Relaxed structures from a DFT study of SiH3SiH2 adsorbed on Cu(111)

They can include metastable forms and reference structures, such as a clean host or a free molecule. Learned potentials proposed many of the starting structures, and made any amorphous part.

A slab (Cu64H5Si2), relaxed in rev-vdW-DF2 with the first 32 atoms held:
71
Lattice="10.2041 0 0 -5.102 8.837 0 0 0 25" pbc="T T F"
Cu 1.276 0.736 6
Cu 3.826 0.736 6
Cu 6.378 0.736 6
Cu 8.929 0.736 6
Cu 0 2.946 6
Cu 2.551 2.946 6
Cu 5.102 2.946 6
Cu 7.653 2.946 6
Cu -1.276 5.155 6
Cu 1.275 5.155 6
Cu 3.826 5.155 6
Cu 6.378 5.155 6
Cu -2.551 7.364 6
Cu 0 7.364 6
Cu 2.551 7.364 6
Cu 5.102 7.364 6
Cu 0 0 8.083
Cu 2.551 0 8.083
Cu 5.102 0 8.083
Cu 7.653 0 8.083
Cu -1.276 2.209 8.083
Cu 1.275 2.209 8.083
Cu 3.826 2.209 8.083
Cu 6.378 2.209 8.083
Cu -2.551 4.418 8.083
Cu 0 4.418 8.083
Cu 2.551 4.418 8.083
Cu 5.102 4.418 8.083
Cu -3.827 6.628 8.083
Cu -1.276 6.628 8.083
Cu 1.276 6.628 8.083
Cu 3.826 6.628 8.083
Cu -0.032 1.493 10.133
Cu 5.067 1.494 10.133
Cu -0.032 5.916 10.14
Cu -3.865 8.118 10.146
Cu -1.307 8.124 10.136
Cu 1.24 8.124 10.133
Cu 3.801 8.116 10.15
Cu 2.502 1.486 10.159
Cu 7.633 1.482 10.156
Cu -1.306 3.697 10.15
Cu 1.241 3.697 10.153
Cu 3.794 3.712 10.161
Cu 6.342 3.712 10.161
Cu -2.597 5.904 10.161
Cu 2.531 5.899 10.168
Cu 5.065 5.907 10.205
Cu 1.211 0.796 12.247
Cu 3.781 0.766 12.201
Cu 6.333 0.767 12.203
Cu 8.9 0.792 12.249
Cu 5.054 2.938 12.182
Cu -0.042 2.992 12.221
Cu 2.491 2.964 12.195
Cu 7.624 2.959 12.206
Cu -1.295 5.183 12.204
Cu 1.208 5.186 12.207
Cu -2.558 7.412 12.17
Cu -0.044 7.399 12.208
Cu 2.468 7.411 12.171
Cu 5.056 7.391 12.224
Cu 3.731 5.155 12.29
Cu 6.384 5.154 12.281
H 6.335 5.149 14.013
H 3.789 5.163 14.036
Si 5.067 6.081 14.218
Si 5.099 8.673 14.162
H 9.011 0.019 15.062
H -3.927 8.818 15.084
H 5.106 6.062 15.722

A slab (Cu64H5Si2), relaxed in rev-vdW-DF2 with the first 32 atoms held:
71
Lattice="10.2041 0 0 -5.102 8.837 0 0 0 25" pbc="T T F"
Cu 1.276 0.736 6
Cu 3.826 0.736 6
Cu 6.378 0.736 6
Cu 8.929 0.736 6
Cu 0 2.946 6
Cu 2.551 2.946 6
Cu 5.102 2.946 6
Cu 7.653 2.946 6
Cu -1.276 5.155 6
Cu 1.275 5.155 6
Cu 3.826 5.155 6
Cu 6.378 5.155 6
Cu -2.551 7.364 6
Cu 0 7.364 6
Cu 2.551 7.364 6
Cu 5.102 7.364 6
Cu 0 0 8.083
Cu 2.551 0 8.083
Cu 5.102 0 8.083
Cu 7.653 0 8.083
Cu -1.276 2.209 8.083
Cu 1.275 2.209 8.083
Cu 3.826 2.209 8.083
Cu 6.378 2.209 8.083
Cu -2.551 4.418 8.083
Cu 0 4.418 8.083
Cu 2.551 4.418 8.083
Cu 5.102 4.418 8.083
Cu -3.827 6.628 8.083
Cu -1.276 6.628 8.083
Cu 1.276 6.628 8.083
Cu 3.826 6.628 8.083
Cu -0.035 1.491 10.144
Cu 2.52 1.492 10.15
Cu 5.07 1.49 10.142
Cu 7.618 1.492 10.144
Cu -2.58 5.912 10.134
Cu 2.518 5.912 10.146
Cu 1.24 8.12 10.143
Cu 3.794 8.119 10.147
Cu -1.312 3.711 10.159
Cu 1.244 3.7 10.151
Cu 3.797 3.701 10.156
Cu 6.344 3.71 10.158
Cu -0.043 5.909 10.162
Cu 5.08 5.905 10.157
Cu -3.849 8.111 10.16
Cu -1.317 8.113 10.163
Cu 1.234 0.764 12.201
Cu 3.786 0.764 12.204
Cu 6.334 0.759 12.209
Cu 8.887 0.761 12.209
Cu 7.614 2.949 12.197
Cu -0.037 2.965 12.205
Cu 2.51 2.967 12.216
Cu 5.058 2.96 12.209
Cu 1.238 5.177 12.206
Cu 3.78 5.179 12.207
Cu 6.347 5.181 12.235
Cu -0.028 7.397 12.205
Cu 2.507 7.389 12.208
Cu 5.045 7.4 12.201
Cu -1.319 5.181 12.258
Cu -2.591 7.386 12.262
Si -2.726 5.836 14.269
H -1.5 5.165 14.838
H -2.693 7.239 14.825
H 4.358 5.446 14.947
H 5.564 3.338 14.951
Si 5.644 4.784 15.335
H 5.793 4.873 16.826

A slab (Cu64H5Si2), relaxed in rev-vdW-DF2 with the first 32 atoms held:
71
Lattice="10.2041 0 0 -5.102 8.837 0 0 0 25" pbc="T T F"
Cu 1.276 0.736 6
Cu 3.826 0.736 6
Cu 6.378 0.736 6
Cu 8.929 0.736 6
Cu 0 2.946 6
Cu 2.551 2.946 6
Cu 5.102 2.946 6
Cu 7.653 2.946 6
Cu -1.276 5.155 6
Cu 1.275 5.155 6
Cu 3.826 5.155 6
Cu 6.378 5.155 6
Cu -2.551 7.364 6
Cu 0 7.364 6
Cu 2.551 7.364 6
Cu 5.102 7.364 6
Cu 0 0 8.083
Cu 2.551 0 8.083
Cu 5.102 0 8.083
Cu 7.653 0 8.083
Cu -1.276 2.209 8.083
Cu 1.275 2.209 8.083
Cu 3.826 2.209 8.083
Cu 6.378 2.209 8.083
Cu -2.551 4.418 8.083
Cu 0 4.418 8.083
Cu 2.551 4.418 8.083
Cu 5.102 4.418 8.083
Cu -3.827 6.628 8.083
Cu -1.276 6.628 8.083
Cu 1.276 6.628 8.083
Cu 3.826 6.628 8.083
Cu 2.521 1.484 10.146
Cu 1.245 3.704 10.133
Cu -2.582 5.911 10.139
Cu -0.032 5.91 10.129
Cu -3.861 8.116 10.147
Cu -1.302 8.122 10.148
Cu 1.235 8.123 10.139
Cu 3.786 8.115 10.148
Cu -0.039 1.486 10.155
Cu 5.067 1.508 10.158
Cu 7.618 1.499 10.156
Cu -1.32 3.695 10.162
Cu 3.802 3.701 10.182
Cu 6.346 3.682 10.185
Cu 2.528 5.899 10.162
Cu 5.053 5.897 10.161
Cu 3.761 0.735 12.204
Cu 6.32 0.706 12.209
Cu 8.893 0.741 12.214
Cu 1.226 0.751 12.219
Cu 2.462 2.943 12.187
Cu -0.017 2.966 12.199
Cu -1.312 5.202 12.197
Cu 1.199 5.182 12.196
Cu 6.354 5.214 12.173
Cu -2.6 7.391 12.211
Cu -0.058 7.374 12.199
Cu 2.496 7.395 12.203
Cu 5.062 7.405 12.2
Cu 4.991 2.988 12.295
Cu 7.698 2.99 12.279
Cu 3.75 5.208 12.303
Si 6.283 2.113 14.011
H 3.586 5.338 13.956
H 7.554 3.056 14.072
Si 4.515 4.07 14.368
H 5.488 4.819 15.227
H 3.543 3.369 15.268
H 6.122 1.703 15.444

A slab (Cu64H5Si2), relaxed in rev-vdW-DF2 with the first 32 atoms held:
71
Lattice="10.2041 0 0 -5.102 8.837 0 0 0 25" pbc="T T F"
Cu 1.276 0.736 6
Cu 3.826 0.736 6
Cu 6.378 0.736 6
Cu 8.929 0.736 6
Cu 0 2.946 6
Cu 2.551 2.946 6
Cu 5.102 2.946 6
Cu 7.653 2.946 6
Cu -1.276 5.155 6
Cu 1.275 5.155 6
Cu 3.826 5.155 6
Cu 6.378 5.155 6
Cu -2.551 7.364 6
Cu 0 7.364 6
Cu 2.551 7.364 6
Cu 5.102 7.364 6
Cu 0 0 8.083
Cu 2.551 0 8.083
Cu 5.102 0 8.083
Cu 7.653 0 8.083
Cu -1.276 2.209 8.083
Cu 1.275 2.209 8.083
Cu 3.826 2.209 8.083
Cu 6.378 2.209 8.083
Cu -2.551 4.418 8.083
Cu 0 4.418 8.083
Cu 2.551 4.418 8.083
Cu 5.102 4.418 8.083
Cu -3.827 6.628 8.083
Cu -1.276 6.628 8.083
Cu 1.276 6.628 8.083
Cu 3.826 6.628 8.083
Cu -0.038 1.493 10.144
Cu 7.623 1.493 10.149
Cu 3.794 3.703 10.145
Cu 2.518 5.911 10.14
Cu 5.069 5.911 10.142
Cu -3.863 8.117 10.141
Cu 1.245 8.117 10.14
Cu 3.792 8.124 10.148
Cu 2.518 1.491 10.15
Cu 5.073 1.493 10.152
Cu -1.31 3.717 10.151
Cu 1.229 3.695 10.158
Cu 6.359 3.696 10.159
Cu -2.57 5.903 10.174
Cu -0.046 5.904 10.173
Cu -1.306 8.121 10.151
Cu 8.884 0.737 12.216
Cu 1.235 0.757 12.205
Cu 3.787 0.768 12.217
Cu 6.334 0.756 12.203
Cu -0.055 2.942 12.224
Cu 7.619 2.947 12.234
Cu 2.513 2.967 12.201
Cu 5.061 2.969 12.204
Cu 1.259 5.185 12.188
Cu 3.785 5.179 12.207
Cu 6.31 5.184 12.196
Cu -2.603 7.416 12.2
Cu -0.033 7.413 12.202
Cu 2.507 7.387 12.21
Cu 5.057 7.389 12.208
Cu -1.325 5.229 12.312
H -1.304 5.249 14.146
Si -1.21 3.676 14.188
H 7.78 3.287 14.985
H 1.818 4.126 15.01
H 1.078 1.854 15.477
Si 0.689 3.294 15.534
H 0.422 3.67 16.959

A slab (Cu64H5Si2), relaxed in rev-vdW-DF2 with the first 32 atoms held:
71
Lattice="10.2041 0 0 -5.102 8.837 0 0 0 25" pbc="T T F"
Cu 1.276 0.736 6
Cu 3.826 0.736 6
Cu 6.378 0.736 6
Cu 8.929 0.736 6
Cu 0 2.946 6
Cu 2.551 2.946 6
Cu 5.102 2.946 6
Cu 7.653 2.946 6
Cu -1.276 5.155 6
Cu 1.275 5.155 6
Cu 3.826 5.155 6
Cu 6.378 5.155 6
Cu -2.551 7.364 6
Cu 0 7.364 6
Cu 2.551 7.364 6
Cu 5.102 7.364 6
Cu 0 0 8.083
Cu 2.551 0 8.083
Cu 5.102 0 8.083
Cu 7.653 0 8.083
Cu -1.276 2.209 8.083
Cu 1.275 2.209 8.083
Cu 3.826 2.209 8.083
Cu 6.378 2.209 8.083
Cu -2.551 4.418 8.083
Cu 0 4.418 8.083
Cu 2.551 4.418 8.083
Cu 5.102 4.418 8.083
Cu -3.827 6.628 8.083
Cu -1.276 6.628 8.083
Cu 1.276 6.628 8.083
Cu 3.826 6.628 8.083
Cu -0.043 1.487 10.139
Cu 2.519 1.486 10.146
Cu 5.079 1.495 10.141
Cu 7.613 1.498 10.139
Cu -1.31 3.709 10.147
Cu 3.798 3.694 10.148
Cu 6.343 3.713 10.142
Cu 2.52 5.914 10.136
Cu 1.243 8.12 10.124
Cu 1.238 3.696 10.154
Cu -2.582 5.907 10.215
Cu -0.044 5.904 10.161
Cu 5.077 5.91 10.176
Cu -3.863 8.101 10.178
Cu -1.317 8.117 10.156
Cu 3.802 8.11 10.157
Cu 6.324 0.748 12.193
Cu 1.224 0.8 12.18
Cu 3.792 0.785 12.194
Cu 8.869 0.768 12.198
Cu -0.036 2.949 12.21
Cu 5.04 2.949 12.206
Cu 7.595 2.928 12.206
Cu 2.502 2.963 12.218
Cu 3.731 5.149 12.192
Cu 1.259 5.173 12.203
Cu -0.022 7.401 12.193
Cu 2.475 7.391 12.2
Cu -1.218 5.167 12.271
Cu 6.255 5.159 12.268
Cu 4.993 7.402 12.275
Cu -2.549 7.45 12.256
Si 7.525 4.319 14.043
H 4.996 7.453 13.952
H -2.69 7.598 14.039
H -1.38 5.192 14.154
Si 6.333 6.575 14.199
H 7.332 3.77 15.422
H 6.134 6.557 15.689
